Relaxed structures from a DFT study of an adlayer of OH on Ni/Si-terminated NiSi(111)

They can include metastable forms and reference structures, such as a clean host or a free molecule. Learned potentials proposed many of the starting structures, and made any amorphous part.

A slab (H10Ni42O10Si48), relaxed in rev-vdW-DF2 with the first 51 atoms held:
110
Lattice="12.2077 0 0 -3.6401 9.4845 0 0 0 25" pbc="T T F"
Si 10.925 0.632 6
Si 5.643 3.794 6
Si 0.36 6.955 6
Ni 10.224 2.833 6.214
Ni 4.942 5.995 6.214
Ni -0.341 9.156 6.214
Si 5.426 0.475 6.349
Si 0.144 3.637 6.349
Si 7.069 6.798 6.349
Si 1.746 1.488 6.425
Si 8.671 4.65 6.425
Si 3.389 7.811 6.425
Ni 3.874 2.291 6.56
Ni -1.409 5.453 6.56
Ni 5.516 8.614 6.56
Si 8.455 1.331 6.774
Si 3.172 4.492 6.774
Si -2.11 7.654 6.774
Ni 6.365 2.25 7.511
Ni 1.083 5.412 7.511
Ni 8.008 8.573 7.511
Ni -0.119 1.743 7.78
Ni 6.806 4.905 7.78
Ni 1.523 8.066 7.78
Si 9.998 2.662 8.517
Si 4.716 5.824 8.517
Si -0.567 8.985 8.517
Ni 2.372 1.702 8.731
Ni 9.297 4.863 8.731
Ni 4.015 8.025 8.731
Si 6.102 0.357 8.942
Si 4.499 2.505 8.866
Si 0.82 3.518 8.942
Si -0.783 5.667 8.866
Si 7.745 6.68 8.942
Si 6.142 8.828 8.866
Ni 8.229 1.16 9.077
Ni 2.947 4.321 9.077
Ni -2.336 7.483 9.077
Si 0.603 0.2 9.291
Si 7.528 3.361 9.291
Si 2.246 6.522 9.291
Ni 10.721 1.119 10.028
Ni 5.438 4.28 10.028
Ni 0.156 7.441 10.028
Ni 4.236 0.612 10.296
Ni -1.046 3.773 10.296
Ni 5.879 6.934 10.296
Si 2.147 1.531 11.033
Si 9.072 4.692 11.033
Si 3.789 7.854 11.033
Ni 6.71 0.588 11.268
Ni 1.44 3.755 11.264
Ni 8.357 6.923 11.251
Si 5.217 2.39 11.402
Si 3.588 4.506 11.442
Si -0.083 5.553 11.393
Si -1.708 7.682 11.431
Si 6.813 8.719 11.438
Ni 0.426 0.014 11.549
Si 8.856 1.344 11.467
Ni 7.371 3.172 11.541
Ni 2.084 6.322 11.541
Si -0.287 2.235 11.723
Si 6.641 5.396 11.72
Si 1.369 8.543 11.716
Ni 9.707 3.102 12.729
Ni 4.405 6.245 12.738
Ni -0.871 9.406 12.741
Ni 3.344 2.55 12.764
Ni -1.952 5.724 12.764
Ni 4.917 8.926 12.853
Ni 5.95 2.441 13.547
Ni 0.635 5.612 13.539
Si 1.311 3.359 13.637
Si 8.223 6.54 13.623
Ni 7.555 8.79 13.585
Ni 6.381 5.102 13.849
Ni 1.107 8.237 13.846
Ni -0.536 1.934 13.862
Si -0.921 7.292 14.027
Si 6.656 0.162 14.085
Si 0.987 0.355 14.138
Si 9.66 0.969 14.128
Si 7.913 3.532 14.117
Si 4.391 4.09 14.063
Si 2.622 6.65 14.135
Si 4.287 1.012 14.208
Si -1.018 4.192 14.243
Si 5.881 7.354 14.261
O 9.27 1.131 15.746
O 8.332 3.552 15.747
O 3.914 4.09 15.68
O -1.349 7.32 15.658
O 6.949 0.035 15.783
O 1.411 0.3 15.768
O 3.946 1.214 15.843
O -1.374 4.491 15.846
O 2.982 6.533 15.767
O 5.615 7.367 15.885
H 8.461 0.599 16.021
H 8.67 2.64 16.005
H 3.844 3.17 16.035
H 9.895 4.218 16.049
H 3.2 5.601 16.039
H -1.405 6.398 16.019
H 3.02 0.903 16.051
H 4.667 7.197 16.118
H -2.046 8.848 16.056
H 6.183 0.249 16.348

A slab (H12Ni42O12Si48), relaxed in rev-vdW-DF2 with the first 51 atoms held:
114
Lattice="12.2077 0 0 -3.6401 9.4845 0 0 0 25" pbc="T T F"
Si 10.925 0.632 6
Si 5.643 3.794 6
Si 0.36 6.955 6
Ni 10.224 2.833 6.214
Ni 4.942 5.995 6.214
Ni -0.341 9.156 6.214
Si 5.426 0.475 6.349
Si 0.144 3.637 6.349
Si 7.069 6.798 6.349
Si 1.746 1.488 6.425
Si 8.671 4.65 6.425
Si 3.389 7.811 6.425
Ni 3.874 2.291 6.56
Ni -1.409 5.453 6.56
Ni 5.516 8.614 6.56
Si 8.455 1.331 6.774
Si 3.172 4.492 6.774
Si -2.11 7.654 6.774
Ni 6.365 2.25 7.511
Ni 1.083 5.412 7.511
Ni 8.008 8.573 7.511
Ni -0.119 1.743 7.78
Ni 6.806 4.905 7.78
Ni 1.523 8.066 7.78
Si 9.998 2.662 8.517
Si 4.716 5.824 8.517
Si -0.567 8.985 8.517
Ni 2.372 1.702 8.731
Ni 9.297 4.863 8.731
Ni 4.015 8.025 8.731
Si 6.102 0.357 8.942
Si 4.499 2.505 8.866
Si 0.82 3.518 8.942
Si -0.783 5.667 8.866
Si 7.745 6.68 8.942
Si 6.142 8.828 8.866
Ni 8.229 1.16 9.077
Ni 2.947 4.321 9.077
Ni -2.336 7.483 9.077
Si 0.603 0.2 9.291
Si 7.528 3.361 9.291
Si 2.246 6.522 9.291
Ni 10.721 1.119 10.028
Ni 5.438 4.28 10.028
Ni 0.156 7.441 10.028
Ni 4.236 0.612 10.296
Ni -1.046 3.773 10.296
Ni 5.879 6.934 10.296
Si 2.147 1.531 11.033
Si 9.072 4.692 11.033
Si 3.789 7.854 11.033
Ni 6.699 0.59 11.259
Ni 1.417 3.751 11.259
Ni 8.342 6.913 11.259
Si 5.178 2.391 11.418
Si -0.105 5.553 11.418
Si 6.821 8.714 11.418
Si 8.848 1.324 11.457
Ni 7.359 3.154 11.531
Si 3.565 4.486 11.456
Ni 2.077 6.315 11.531
Si -1.717 7.647 11.457
Ni -3.206 9.477 11.531
Si -0.274 2.215 11.704
Si 6.651 5.377 11.704
Si 1.369 8.538 11.703
Ni 9.712 3.076 12.684
Ni 4.43 6.238 12.683
Ni -0.853 9.4 12.683
Ni 3.269 2.577 12.822
Ni -2.014 5.739 12.821
Ni 4.911 8.9 12.821
Ni 5.956 2.405 13.529
Ni 0.673 5.566 13.529
Ni 7.598 8.728 13.529
Ni -0.542 1.888 13.816
Ni 6.384 5.05 13.816
Ni 1.1 8.211 13.815
Si 6.651 0.135 14.044
Si 1.368 3.297 14.043
Si 8.294 6.459 14.044
Si 1.011 0.347 14.094
Si 9.687 0.883 14.099
Si 7.935 3.508 14.095
Si 4.405 4.045 14.099
Si 2.653 6.671 14.093
Si -0.877 7.204 14.099
Si 4.27 0.989 14.187
Si -1.013 4.151 14.187
Si 5.912 7.313 14.188
O 6.938 0.049 15.739
O 1.418 0.274 15.713
O 9.313 1.028 15.721
O 1.655 3.213 15.739
O 8.342 3.436 15.713
O 4.031 4.191 15.721
O 8.581 6.374 15.74
O 3.059 6.598 15.712
O -1.251 7.35 15.721
O 4.05 1.003 15.835
O -1.232 4.166 15.836
O 5.693 7.327 15.836
H 8.702 2.527 15.943
H 3.419 5.689 15.943
H -1.864 8.849 15.943
H 8.475 0.537 15.984
H 3.191 3.701 15.983
H -2.089 6.859 15.984
H 3.098 0.903 16.091
H 10.024 4.066 16.092
H 4.741 7.228 16.092
H 6.16 0.278 16.288
H 0.878 3.443 16.287
H 7.803 6.603 16.288

A slab (H12Ni42O12Si48), relaxed in rev-vdW-DF2 with the first 51 atoms held:
114
Lattice="12.2077 0 0 -3.6401 9.4845 0 0 0 25" pbc="T T F"
Si 10.925 0.632 6
Si 5.643 3.794 6
Si 0.36 6.955 6
Ni 10.224 2.833 6.214
Ni 4.942 5.995 6.214
Ni -0.341 9.156 6.214
Si 5.426 0.475 6.349
Si 0.144 3.637 6.349
Si 7.069 6.798 6.349
Si 1.746 1.488 6.425
Si 8.671 4.65 6.425
Si 3.389 7.811 6.425
Ni 3.874 2.291 6.56
Ni -1.409 5.453 6.56
Ni 5.516 8.614 6.56
Si 8.455 1.331 6.774
Si 3.172 4.492 6.774
Si -2.11 7.654 6.774
Ni 6.365 2.25 7.511
Ni 1.083 5.412 7.511
Ni 8.008 8.573 7.511
Ni -0.119 1.743 7.78
Ni 6.806 4.905 7.78
Ni 1.523 8.066 7.78
Si 9.998 2.662 8.517
Si 4.716 5.824 8.517
Si -0.567 8.985 8.517
Ni 2.372 1.702 8.731
Ni 9.297 4.863 8.731
Ni 4.015 8.025 8.731
Si 6.102 0.357 8.942
Si 4.499 2.505 8.866
Si 0.82 3.518 8.942
Si -0.783 5.667 8.866
Si 7.745 6.68 8.942
Si 6.142 8.828 8.866
Ni 8.229 1.16 9.077
Ni 2.947 4.321 9.077
Ni -2.336 7.483 9.077
Si 0.603 0.2 9.291
Si 7.528 3.361 9.291
Si 2.246 6.522 9.291
Ni 10.721 1.119 10.028
Ni 5.438 4.28 10.028
Ni 0.156 7.441 10.028
Ni 4.236 0.612 10.296
Ni -1.046 3.773 10.296
Ni 5.879 6.934 10.296
Si 2.147 1.531 11.033
Si 9.072 4.692 11.033
Si 3.789 7.854 11.033
Ni 6.707 0.584 11.25
Ni 1.416 3.746 11.272
Ni 8.347 6.913 11.252
Si 5.191 2.388 11.418
Si -0.102 5.55 11.43
Si 6.825 8.716 11.404
Si 8.85 1.329 11.463
Ni 7.358 3.153 11.531
Si 3.565 4.477 11.459
Ni 2.075 6.312 11.534
Si -1.712 7.648 11.454
Ni -3.205 9.477 11.528
Si -0.28 2.217 11.712
Si 6.658 5.376 11.699
Si 1.373 8.537 11.689
Ni 9.693 3.084 12.704
Ni 4.432 6.23 12.686
Ni -0.86 9.399 12.699
Ni 3.286 2.557 12.806
Ni -2.003 5.743 12.824
Ni 4.921 8.889 12.807
Ni 5.939 2.392 13.547
Ni 7.575 8.736 13.518
Ni 0.664 5.555 13.556
Ni -0.566 1.907 13.822
Ni 6.392 5.038 13.808
Ni 1.115 8.197 13.794
Si 6.649 0.134 14.044
Si 8.31 6.461 14.041
Si 0.972 0.326 14.067
Si 9.664 0.894 14.097
Si 1.345 3.304 14.056
Si 7.907 3.465 14.119
Si 4.393 4.072 14.078
Si 2.643 6.635 14.08
Si -0.887 7.246 14.088
Si 4.259 0.964 14.196
Si -1.042 4.168 14.247
Si 5.931 7.296 14.17
O 1.286 0.403 15.704
O 9.264 1.015 15.714
O 1.675 3.116 15.727
O 8.278 3.425 15.745
O 3.954 4.233 15.682
O 8.596 6.401 15.733
O 3.067 6.675 15.723
O -1.237 7.467 15.695
O 6.86 0.006 15.774
O 4.003 0.957 15.845
O 5.753 7.294 15.831
H 3.119 3.688 15.91
O -1.346 4.25 15.861
H 8.432 0.506 15.961
H 1.606 2.168 16.017
H 8.66 2.533 15.995
H 3.352 5.75 15.999
H -2.072 6.997 15.992
H -1.728 9.193 16.029
H 9.902 4.162 16.084
H 4.837 7.067 16.11
H 3.108 8.563 16.087
H 4.849 0.9 16.334
H 7.812 6.642 16.268

A slab (H12Ni42O12Si48), relaxed in rev-vdW-DF2 with the first 51 atoms held:
114
Lattice="12.2077 0 0 -3.6401 9.4845 0 0 0 25" pbc="T T F"
Si 10.925 0.632 6
Si 5.643 3.794 6
Si 0.36 6.955 6
Ni 10.224 2.833 6.214
Ni 4.942 5.995 6.214
Ni -0.341 9.156 6.214
Si 5.426 0.475 6.349
Si 0.144 3.637 6.349
Si 7.069 6.798 6.349
Si 1.746 1.488 6.425
Si 8.671 4.65 6.425
Si 3.389 7.811 6.425
Ni 3.874 2.291 6.56
Ni -1.409 5.453 6.56
Ni 5.516 8.614 6.56
Si 8.455 1.331 6.774
Si 3.172 4.492 6.774
Si -2.11 7.654 6.774
Ni 6.365 2.25 7.511
Ni 1.083 5.412 7.511
Ni 8.008 8.573 7.511
Ni -0.119 1.743 7.78
Ni 6.806 4.905 7.78
Ni 1.523 8.066 7.78
Si 9.998 2.662 8.517
Si 4.716 5.824 8.517
Si -0.567 8.985 8.517
Ni 2.372 1.702 8.731
Ni 9.297 4.863 8.731
Ni 4.015 8.025 8.731
Si 6.102 0.357 8.942
Si 4.499 2.505 8.866
Si 0.82 3.518 8.942
Si -0.783 5.667 8.866
Si 7.745 6.68 8.942
Si 6.142 8.828 8.866
Ni 8.229 1.16 9.077
Ni 2.947 4.321 9.077
Ni -2.336 7.483 9.077
Si 0.603 0.2 9.291
Si 7.528 3.361 9.291
Si 2.246 6.522 9.291
Ni 10.721 1.119 10.028
Ni 5.438 4.28 10.028
Ni 0.156 7.441 10.028
Ni 4.236 0.612 10.296
Ni -1.046 3.773 10.296
Ni 5.879 6.934 10.296
Si 2.147 1.531 11.033
Si 9.072 4.692 11.033
Si 3.789 7.854 11.033
Ni 6.7 0.589 11.26
Ni 1.417 3.751 11.26
Ni 8.342 6.912 11.26
Si 5.179 2.391 11.418
Si -0.104 5.553 11.418
Si 6.821 8.714 11.418
Si 8.848 1.323 11.458
Ni 7.36 3.153 11.531
Si 3.566 4.484 11.457
Ni 2.077 6.314 11.531
Si -1.717 7.646 11.458
Ni -3.205 9.476 11.531
Si -0.273 2.214 11.703
Si 6.652 5.376 11.703
Si 1.37 8.537 11.703
Ni 9.715 3.075 12.682
Ni 4.432 6.236 12.682
Ni -0.851 9.398 12.681
Ni 3.27 2.575 12.821
Ni -2.013 5.736 12.821
Ni 4.912 8.898 12.821
Ni 5.957 2.402 13.529
Ni 0.676 5.562 13.53
Ni 7.6 8.725 13.529
Ni -0.539 1.884 13.815
Ni 6.386 5.047 13.815
Ni 1.102 8.207 13.815
Si 6.651 0.133 14.042
Si 1.37 3.294 14.042
Si 8.295 6.457 14.043
Si 1.013 0.341 14.093
Si 9.691 0.879 14.099
Si 7.938 3.505 14.093
Si 4.408 4.042 14.098
Si 2.656 6.666 14.094
Si -0.874 7.2 14.101
Si 4.271 0.987 14.188
Si -1.011 4.148 14.188
Si 5.913 7.31 14.188
O 6.939 0.045 15.738
O 1.418 0.268 15.711
O 9.316 1.025 15.721
O 1.66 3.203 15.738
O 8.344 3.431 15.711
O 4.034 4.188 15.72
O 8.581 6.368 15.738
O 3.062 6.594 15.712
O -1.249 7.347 15.722
O 4.051 1.003 15.836
O -1.23 4.163 15.836
O 5.696 7.324 15.836
H 8.705 2.522 15.942
H 3.423 5.685 15.944
H -1.86 8.844 15.942
H 8.476 0.534 15.982
H 3.195 3.697 15.981
H -2.089 6.857 15.983
H 3.099 0.907 16.092
H 10.026 4.065 16.092
H 4.743 7.227 16.093
H 6.164 0.282 16.287
H 0.888 3.444 16.288
H 7.807 6.607 16.286

A slab (H12Ni42O12Si48), relaxed in rev-vdW-DF2 with the first 51 atoms held:
114
Lattice="12.2077 0 0 -3.6401 9.4845 0 0 0 25" pbc="T T F"
Si 10.925 0.632 6
Si 5.643 3.794 6
Si 0.36 6.955 6
Ni 10.224 2.833 6.214
Ni 4.942 5.995 6.214
Ni -0.341 9.156 6.214
Si 5.426 0.475 6.349
Si 0.144 3.637 6.349
Si 7.069 6.798 6.349
Si 1.746 1.488 6.425
Si 8.671 4.65 6.425
Si 3.389 7.811 6.425
Ni 3.874 2.291 6.56
Ni -1.409 5.453 6.56
Ni 5.516 8.614 6.56
Si 8.455 1.331 6.774
Si 3.172 4.492 6.774
Si -2.11 7.654 6.774
Ni 6.365 2.25 7.511
Ni 1.083 5.412 7.511
Ni 8.008 8.573 7.511
Ni -0.119 1.743 7.78
Ni 6.806 4.905 7.78
Ni 1.523 8.066 7.78
Si 9.998 2.662 8.517
Si 4.716 5.824 8.517
Si -0.567 8.985 8.517
Ni 2.372 1.702 8.731
Ni 9.297 4.863 8.731
Ni 4.015 8.025 8.731
Si 6.102 0.357 8.942
Si 4.499 2.505 8.866
Si 0.82 3.518 8.942
Si -0.783 5.667 8.866
Si 7.745 6.68 8.942
Si 6.142 8.828 8.866
Ni 8.229 1.16 9.077
Ni 2.947 4.321 9.077
Ni -2.336 7.483 9.077
Si 0.603 0.2 9.291
Si 7.528 3.361 9.291
Si 2.246 6.522 9.291
Ni 10.721 1.119 10.028
Ni 5.438 4.28 10.028
Ni 0.156 7.441 10.028
Ni 4.236 0.612 10.296
Ni -1.046 3.773 10.296
Ni 5.879 6.934 10.296
Si 2.147 1.531 11.033
Si 9.072 4.692 11.033
Si 3.789 7.854 11.033
Ni 6.709 0.597 11.246
Ni 1.411 3.735 11.28
Si 8.853 1.345 11.445
Si 5.185 2.387 11.438
Si 3.555 4.445 11.447
Si -0.07 5.552 11.376
Ni 8.35 6.923 11.366
Si -1.706 7.661 11.423
Si 6.821 8.723 11.447
Ni 7.366 3.169 11.542
Ni 2.093 6.313 11.523
Ni -3.191 9.48 11.589
Si -0.295 2.214 11.709
Si 6.611 5.365 11.679
Si 1.395 8.536 11.68
Ni 9.705 3.081 12.734
Ni 4.397 6.201 12.665
Ni -0.783 9.38 12.664
Ni -1.933 5.709 12.765
Ni 4.906 8.934 12.836
Ni 3.276 2.539 12.875
Ni 0.721 5.541 13.494
Ni 5.978 2.424 13.561
Ni 7.567 8.742 13.575
Si 8.301 6.307 13.743
Ni -0.539 1.94 13.849
Ni 6.383 5.064 13.818
Ni 1.195 8.219 13.801
Si 1.164 0.58 14.008
Si -0.79 7.233 13.971
Si 6.712 0.166 14.102
Si 9.677 0.943 14.099
Si 1.402 3.345 14.102
Si 4.415 4.014 14.137
Si 2.66 6.607 14.14
Si 5.754 7.296 14.114
Si 4.338 0.967 14.211
Si 7.915 3.476 14.171
Si -0.986 4.196 14.209
O 8.392 7.452 15.063
O 1.457 0.276 15.627
O -1.102 7.345 15.62
O 9.343 1.092 15.737
O 6.997 0.054 15.8
O 1.674 3.238 15.809
O 8.393 3.522 15.787
O 4.074 4.171 15.766
O -1.284 4.457 15.847
O 3.093 6.578 15.755
O 5.737 7.372 15.781
H 7.692 7.369 15.755
H -1.988 8.806 15.832
O 4.093 0.95 15.855
H 8.512 0.596 16.019
H 8.75 2.616 16.033
H 3.223 3.701 16.033
H 3.481 5.682 15.991
H -1.253 6.452 16.015
H 3.145 0.786 16.094
H 9.992 4.186 16.076
H 4.823 7.298 16.149
H 6.213 0.27 16.344
H 0.941 3.582 16.354

A slab (H14Ni42O14Si48), relaxed in rev-vdW-DF2 with the first 51 atoms held:
118
Lattice="12.2077 0 0 -3.6401 9.4845 0 0 0 25" pbc="T T F"
Si 10.925 0.632 6
Si 5.643 3.794 6
Si 0.36 6.955 6
Ni 10.224 2.833 6.214
Ni 4.942 5.995 6.214
Ni -0.341 9.156 6.214
Si 5.426 0.475 6.349
Si 0.144 3.637 6.349
Si 7.069 6.798 6.349
Si 1.746 1.488 6.425
Si 8.671 4.65 6.425
Si 3.389 7.811 6.425
Ni 3.874 2.291 6.56
Ni -1.409 5.453 6.56
Ni 5.516 8.614 6.56
Si 8.455 1.331 6.774
Si 3.172 4.492 6.774
Si -2.11 7.654 6.774
Ni 6.365 2.25 7.511
Ni 1.083 5.412 7.511
Ni 8.008 8.573 7.511
Ni -0.119 1.743 7.78
Ni 6.806 4.905 7.78
Ni 1.523 8.066 7.78
Si 9.998 2.662 8.517
Si 4.716 5.824 8.517
Si -0.567 8.985 8.517
Ni 2.372 1.702 8.731
Ni 9.297 4.863 8.731
Ni 4.015 8.025 8.731
Si 6.102 0.357 8.942
Si 4.499 2.505 8.866
Si 0.82 3.518 8.942
Si -0.783 5.667 8.866
Si 7.745 6.68 8.942
Si 6.142 8.828 8.866
Ni 8.229 1.16 9.077
Ni 2.947 4.321 9.077
Ni -2.336 7.483 9.077
Si 0.603 0.2 9.291
Si 7.528 3.361 9.291
Si 2.246 6.522 9.291
Ni 10.721 1.119 10.028
Ni 5.438 4.28 10.028
Ni 0.156 7.441 10.028
Ni 4.236 0.612 10.296
Ni -1.046 3.773 10.296
Ni 5.879 6.934 10.296
Si 2.147 1.531 11.033
Si 9.072 4.692 11.033
Si 3.789 7.854 11.033
Ni 6.704 0.578 11.202
Ni 1.496 3.751 11.28
Si -0.046 5.543 11.34
Si 8.845 1.311 11.436
Si 5.207 2.396 11.438
Ni 8.33 6.882 11.363
Si 6.8 8.705 11.437
Ni 2.109 6.3 11.518
Si -1.736 7.616 11.462
Ni -3.232 9.482 11.531
Ni 7.345 3.13 11.563
Si 3.654 4.489 11.62
Si -0.271 2.219 11.653
Si 1.368 8.508 11.723
Si 6.574 5.354 11.783
Ni 4.57 6.356 12.503
Ni -0.825 9.34 12.634
Ni 9.704 3.057 12.688
Ni 3.375 2.405 12.78
Ni -1.898 5.645 12.768
Ni 4.905 8.94 12.858
Si 1.332 3.088 13.546
Ni 0.719 5.343 13.472
Ni 7.565 8.685 13.578
Ni -0.516 1.742 13.733
Ni 5.775 2.445 13.701
Ni 1.792 7.823 13.737
Si -0.503 7.256 13.842
Ni 6.346 5.081 13.918
Si 7.863 3.434 14.006
Si 8.255 6.484 14.006
Si 1.033 0.157 14.109
Si 6.839 0.379 14.104
Si 4.382 0.63 14.109
Si 9.678 0.923 14.144
H 3.985 5.38 14.134
Si -0.978 3.993 14.17
Si 5.791 7.319 14.23
O 3.601 4.929 14.999
Si 1.966 5.51 15.26
Si 4.739 3.596 15.374
O -0.823 7.379 15.48
O 8.869 6.358 15.599
O 2.336 7.12 15.618
O 4.114 0.29 15.746
O 1.34 0.381 15.72
O 8.255 3.542 15.675
O 7.003 0.197 15.803
O 9.413 1.169 15.8
H -1.742 7.094 15.752
O 5.236 7.385 15.817
O -1.061 4.01 15.862
H 8.956 5.421 15.89
H 3.261 7.375 15.875
H 0.149 8.846 15.892
H 2.272 0.578 15.979
H 8.682 2.693 15.979
H 8.629 0.657 16.144
O 5.873 4.678 16.077
H 6.144 0.304 16.266
H 10.75 3.207 16.251
H 6.747 4.24 16.266
H 5.512 6.582 16.317
O 3.879 2.885 16.574
H 0.677 4.396 16.669
O 1.614 4.7 16.658
H 3.108 3.392 16.908

A slab (H14Ni42O14Si48), relaxed in rev-vdW-DF2 with the first 51 atoms held:
118
Lattice="12.2077 0 0 -3.6401 9.4845 0 0 0 25" pbc="T T F"
Si 10.925 0.632 6
Si 5.643 3.794 6
Si 0.36 6.955 6
Ni 10.224 2.833 6.214
Ni 4.942 5.995 6.214
Ni -0.341 9.156 6.214
Si 5.426 0.475 6.349
Si 0.144 3.637 6.349
Si 7.069 6.798 6.349
Si 1.746 1.488 6.425
Si 8.671 4.65 6.425
Si 3.389 7.811 6.425
Ni 3.874 2.291 6.56
Ni -1.409 5.453 6.56
Ni 5.516 8.614 6.56
Si 8.455 1.331 6.774
Si 3.172 4.492 6.774
Si -2.11 7.654 6.774
Ni 6.365 2.25 7.511
Ni 1.083 5.412 7.511
Ni 8.008 8.573 7.511
Ni -0.119 1.743 7.78
Ni 6.806 4.905 7.78
Ni 1.523 8.066 7.78
Si 9.998 2.662 8.517
Si 4.716 5.824 8.517
Si -0.567 8.985 8.517
Ni 2.372 1.702 8.731
Ni 9.297 4.863 8.731
Ni 4.015 8.025 8.731
Si 6.102 0.357 8.942
Si 4.499 2.505 8.866
Si 0.82 3.518 8.942
Si -0.783 5.667 8.866
Si 7.745 6.68 8.942
Si 6.142 8.828 8.866
Ni 8.229 1.16 9.077
Ni 2.947 4.321 9.077
Ni -2.336 7.483 9.077
Si 0.603 0.2 9.291
Si 7.528 3.361 9.291
Si 2.246 6.522 9.291
Ni 10.721 1.119 10.028
Ni 5.438 4.28 10.028
Ni 0.156 7.441 10.028
Ni 4.236 0.612 10.296
Ni -1.046 3.773 10.296
Ni 5.879 6.934 10.296
Si 2.147 1.531 11.033
Si 9.072 4.692 11.033
Si 3.789 7.854 11.033
Ni 6.701 0.581 11.21
Ni 1.489 3.746 11.292
Ni 8.326 6.885 11.334
Si 8.844 1.319 11.435
Si 5.208 2.401 11.434
Si -0.053 5.543 11.354
Si 6.795 8.707 11.421
Ni 2.107 6.304 11.515
Si -1.734 7.619 11.457
Ni -3.235 9.48 11.528
Ni 7.35 3.138 11.562
Si 3.647 4.491 11.62
Si -0.278 2.22 11.666
Si 1.361 8.507 11.73
Si 6.569 5.358 11.792
Ni 4.558 6.348 12.516
Ni -0.831 9.345 12.64
Ni 9.711 3.067 12.682
Ni 3.372 2.418 12.773
Ni -1.92 5.68 12.772
Ni 4.898 8.942 12.841
Ni 0.763 5.348 13.479
Si 1.329 3.094 13.579
Ni 7.54 8.696 13.554
Ni 5.807 2.468 13.684
Ni 1.798 7.819 13.743
Ni -0.529 1.772 13.757
Ni 6.368 5.092 13.935
Si -0.49 7.254 13.868
Si 7.897 3.462 14.023
Si 8.276 6.505 14.008
Si 1.013 0.167 14.053
Si 6.825 0.377 14.084
Si 4.376 0.66 14.085
Si 9.67 0.916 14.143
Si -0.982 4.05 14.151
H 3.964 5.3 14.21
Si 5.79 7.324 14.216
O 3.608 4.856 15.079
Si 1.966 5.495 15.321
Si 4.843 3.6 15.416
O -0.804 7.4 15.5
O 8.811 6.474 15.644
O 2.401 7.105 15.589
O 1.351 0.201 15.696
O 4.138 0.386 15.741
O 8.335 3.511 15.703
O 6.982 0.194 15.781
O 9.38 1.109 15.8
O -1.125 4.119 15.824
H -1.731 7.152 15.765
H 3.339 7.343 15.823
O 5.236 7.404 15.807
H -0.14 9.136 15.933
H 8.664 2.599 15.973
H 8.888 5.561 15.99
H 8.594 0.582 16.12
H 10.208 3.81 16.139
O 5.934 4.744 16.089
H 6.112 0.192 16.237
H 0.553 0.35 16.235
H 6.794 4.312 16.327
H 5.518 6.607 16.313
H 3.994 1.881 16.548
O 4.193 2.84 16.697
H 0.562 4.509 16.712
O 1.496 4.812 16.723

A slab (H15Ni42O15Si48), relaxed in rev-vdW-DF2 with the first 51 atoms held:
120
Lattice="12.2077 0 0 -3.6401 9.4845 0 0 0 25" pbc="T T F"
Si 10.925 0.632 6
Si 5.643 3.794 6
Si 0.36 6.955 6
Ni 10.224 2.833 6.214
Ni 4.942 5.995 6.214
Ni -0.341 9.156 6.214
Si 5.426 0.475 6.349
Si 0.144 3.637 6.349
Si 7.069 6.798 6.349
Si 1.746 1.488 6.425
Si 8.671 4.65 6.425
Si 3.389 7.811 6.425
Ni 3.874 2.291 6.56
Ni -1.409 5.453 6.56
Ni 5.516 8.614 6.56
Si 8.455 1.331 6.774
Si 3.172 4.492 6.774
Si -2.11 7.654 6.774
Ni 6.365 2.25 7.511
Ni 1.083 5.412 7.511
Ni 8.008 8.573 7.511
Ni -0.119 1.743 7.78
Ni 6.806 4.905 7.78
Ni 1.523 8.066 7.78
Si 9.998 2.662 8.517
Si 4.716 5.824 8.517
Si -0.567 8.985 8.517
Ni 2.372 1.702 8.731
Ni 9.297 4.863 8.731
Ni 4.015 8.025 8.731
Si 6.102 0.357 8.942
Si 4.499 2.505 8.866
Si 0.82 3.518 8.942
Si -0.783 5.667 8.866
Si 7.745 6.68 8.942
Si 6.142 8.828 8.866
Ni 8.229 1.16 9.077
Ni 2.947 4.321 9.077
Ni -2.336 7.483 9.077
Si 0.603 0.2 9.291
Si 7.528 3.361 9.291
Si 2.246 6.522 9.291
Ni 10.721 1.119 10.028
Ni 5.438 4.28 10.028
Ni 0.156 7.441 10.028
Ni 4.236 0.612 10.296
Ni -1.046 3.773 10.296
Ni 5.879 6.934 10.296
Si 2.147 1.531 11.033
Si 9.072 4.692 11.033
Si 3.789 7.854 11.033
Ni 8.383 6.868 11.14
Ni 6.671 0.538 11.288
Si 5.21 2.39 11.303
Ni 1.43 3.738 11.285
Si 8.816 1.265 11.444
Si 3.549 4.51 11.405
Si -0.083 5.554 11.417
Ni 7.349 3.118 11.532
Si -1.697 7.592 11.491
Si 6.727 8.73 11.453
Ni 2.07 6.357 11.613
Ni -3.264 9.427 11.631
Si -0.298 2.186 11.686
Si 6.709 5.39 11.746
Si 1.263 8.536 11.849
Ni 4.551 6.21 12.454
Ni -0.868 9.442 12.551
Ni 3.361 2.561 12.694
Ni 9.606 3.092 12.707
Ni -1.89 5.7 12.917
Ni 7.611 7.871 13.33
Ni 5.002 8.799 13.263
Ni 5.821 2.167 13.42
Ni 0.713 5.435 13.502
Ni -0.572 1.791 13.765
Si 1.37 3.177 13.813
Si 4.69 4.155 13.855
Ni 6.46 5.627 13.882
Si 3.175 7.199 13.895
Ni 1.096 8.163 14.034
Si -2.835 9.048 13.99
Si 9.344 1.3 14.086
Si 7.479 3.593 14.069
Si -1.014 3.968 14.147
Si 4.07 0.916 14.187
Si 6.669 0.238 14.283
Si 8.632 6.131 14.31
Si -0.771 6.889 14.563
Si 6.252 7.95 15.035
O 0.239 0.673 15.195
O -1.76 8.292 15.195
O 4.111 4.254 15.42
O 1.784 3.16 15.451
O 3.197 6.626 15.463
H 2.673 3.628 15.581
H -1.174 9.038 15.605
O 3.356 0.924 15.727
O 7.599 3.482 15.742
H 3.879 5.211 15.664
O 5.912 6.436 15.73
H 11.814 0.204 15.811
O 9.35 1.521 15.758
H 2.716 1.684 15.837
O -1.393 3.767 15.771
H 2.373 7.06 15.931
O 6.792 0.262 15.97
H 9.772 2.39 16.007
O 8.698 6.009 16.007
O 1.119 7.903 16.045
O -0.727 6.223 16.143
H 8.058 4.255 16.15
H 7.165 1.103 16.302
H -1.029 4.525 16.296
H 9.587 6.178 16.398
H 1.445 8.742 16.433
O 6.723 8.776 16.401
H 9.915 0.186 16.454
H 6.53 6.229 16.462
H -0.029 6.8 16.581
